Relaxed crystal structures

Sc3N2H2 (R-3m), relaxed in r2SCAN:
{"group": "R-3m", "cell": {"a": 3.224, "c": 23.872}, "sites": [["Sc", "3a", 0, 0, 0], ["Sc", "6c", 0, 0, 0.2277], ["N", "6c", 0, 0, 0.3881], ["H", "6c", 0, 0, 0.1417]]}

Sc2TaC2H2 (R-3m), relaxed in r2SCAN:
{"group": "R-3m", "cell": {"a": 3.234, "c": 24.321}, "sites": [["Ta", "3a", 0, 0, 0], ["Sc", "6c", 0, 0, 0.2287], ["C", "6c", 0, 0, 0.3852], ["H", "6c", 0, 0, 0.1419]]}

ScTaB3H (R-3m), relaxed in r2SCAN:
{"group": "R-3m", "cell": {"a": 3.118, "c": 39.153}, "sites": [["Ta", "6c", 0, 0, 0.041], ["Sc", "6c", 0, 0, 0.1283], ["B", "6c", 0, 0, 0.3334], ["B", "6c", 0, 0, 0.4184], ["B", "6c", 0, 0, 0.2494], ["H", "6c", 0, 0, 0.1812]]}

Sc2Hf2B7H (R-3m), relaxed in r2SCAN:
{"group": "R-3m", "cell": {"a": 3.145, "c": 82.297}, "sites": [["Hf", "6c", 0, 0, 0.021], ["Hf", "6c", 0, 0, 0.1063], ["Sc", "6c", 0, 0, 0.0637], ["Sc", "6c", 0, 0, 0.1489], ["B", "6c", 0, 0, 0.3333], ["B", "6c", 0, 0, 0.3756], ["B", "6c", 0, 0, 0.2911], ["B", "6c", 0, 0, 0.4185], ["B", "6c", 0, 0, 0.2481], ["B", "6c", 0, 0, 0.4611], ["B", "6c", 0, 0, 0.2061], ["H", "6c", 0, 0, 0.1739]]}

Sc5B4N2H2 (R-3m), relaxed in r2SCAN:
{"group": "R-3m", "cell": {"a": 3.176, "c": 45.295}, "sites": [["Sc", "3a", 0, 0, 0], ["Sc", "6c", 0, 0, 0.0783], ["Sc", "6c", 0, 0, 0.1994], ["B", "6c", 0, 0, 0.3716], ["B", "6c", 0, 0, 0.2944], ["N", "6c", 0, 0, 0.4404], ["H", "6c", 0, 0, 0.1535]]}

Sc3Hf2B4C2H2 (R-3m), relaxed in r2SCAN:
{"group": "R-3m", "cell": {"a": 3.223, "c": 45.901}, "sites": [["Sc", "3a", 0, 0, 0], ["Hf", "6c", 0, 0, 0.0774], ["Sc", "6c", 0, 0, 0.2], ["B", "6c", 0, 0, 0.3709], ["B", "6c", 0, 0, 0.2948], ["C", "6c", 0, 0, 0.4387], ["H", "6c", 0, 0, 0.1534]]}

TiC (Fm-3m), relaxed in r2SCAN:
{"group": "Fm-3m", "cell": {"a": 4.328}, "sites": [["Ti", "4a", 0, 0, 0], ["C", "4b", 0.5, 0.5, 0.5]]}

Sc3Ti2B4C2H2 (R-3m), relaxed in r2SCAN:
{"group": "R-3m", "cell": {"a": 3.144, "c": 44.783}, "sites": [["Sc", "3a", 0, 0, 0], ["Ti", "6c", 0, 0, 0.077], ["Sc", "6c", 0, 0, 0.2012], ["B", "6c", 0, 0, 0.3724], ["B", "6c", 0, 0, 0.2935], ["C", "6c", 0, 0, 0.4361], ["H", "6c", 0, 0, 0.1532]]}

Sc3B3NH (R-3m), relaxed in r2SCAN:
{"group": "R-3m", "cell": {"a": 3.168, "c": 55.861}, "sites": [["Sc", "6c", 0, 0, 0.0316], ["Sc", "6c", 0, 0, 0.0951], ["Sc", "6c", 0, 0, 0.193], ["B", "6c", 0, 0, 0.3334], ["B", "6c", 0, 0, 0.3958], ["B", "6c", 0, 0, 0.2703], ["N", "6c", 0, 0, 0.4517], ["H", "6c", 0, 0, 0.156]]}

Sc5Ti2B8C2H2 (R-3m), relaxed in r2SCAN:
{"group": "R-3m", "cell": {"a": 3.144, "c": 65.895}, "sites": [["Sc", "3a", 0, 0, 0], ["Sc", "6c", 0, 0, 0.0536], ["Ti", "6c", 0, 0, 0.1058], ["Sc", "6c", 0, 0, 0.1901], ["B", "6c", 0, 0, 0.3601], ["B", "6c", 0, 0, 0.3066], ["B", "6c", 0, 0, 0.4133], ["B", "6c", 0, 0, 0.2528], ["C", "6c", 0, 0, 0.4566], ["H", "6c", 0, 0, 0.1575]]}

Sc5Nb2B8C2H2 (R-3m), no spin, relaxed in r2SCAN:
{"group": "R-3m", "cell": {"a": 3.16, "c": 66.714}, "sites": [["Sc", "3a", 0, 0, 0], ["Nb", "6c", 0, 0, 0.0512], ["Sc", "6c", 0, 0, 0.105], ["Sc", "6c", 0, 0, 0.19], ["B", "6c", 0, 0, 0.3593], ["B", "6c", 0, 0, 0.3071], ["B", "6c", 0, 0, 0.4093], ["B", "6c", 0, 0, 0.2571], ["C", "6c", 0, 0, 0.4574], ["H", "6c", 0, 0, 0.1575]]}

Sc5Ti2B8C2H2 (R3m), relaxed in r2SCAN:
{"group": "R3m", "cell": {"a": 3.141, "c": 65.931}, "sites": [["Sc", "3a", 0, 0, 0], ["Sc", "3a", 0, 0, 0.0533], ["Sc", "3a", 0, 0, 0.1068], ["Sc", "3a", 0, 0, 0.1604], ["Sc", "3a", 0, 0, 0.6202], ["Ti", "3a", 0, 0, 0.2125], ["Ti", "3a", 0, 0, 0.9157], ["B", "3a", 0, 0, 0.3596], ["B", "3a", 0, 0, 0.6934], ["B", "3a", 0, 0, 0.4134], ["B", "3a", 0, 0, 0.7467], ["B", "3a", 0, 0, 0.4668], ["B", "3a", 0, 0, 0.8001], ["B", "3a", 0, 0, 0.52], ["B", "3a", 0, 0, 0.8539], ["C", "3a", 0, 0, 0.5631], ["C", "3a", 0, 0, 0.2675], ["H", "3a", 0, 0, 0.9686], ["H", "3a", 0, 0, 0.6534]]}
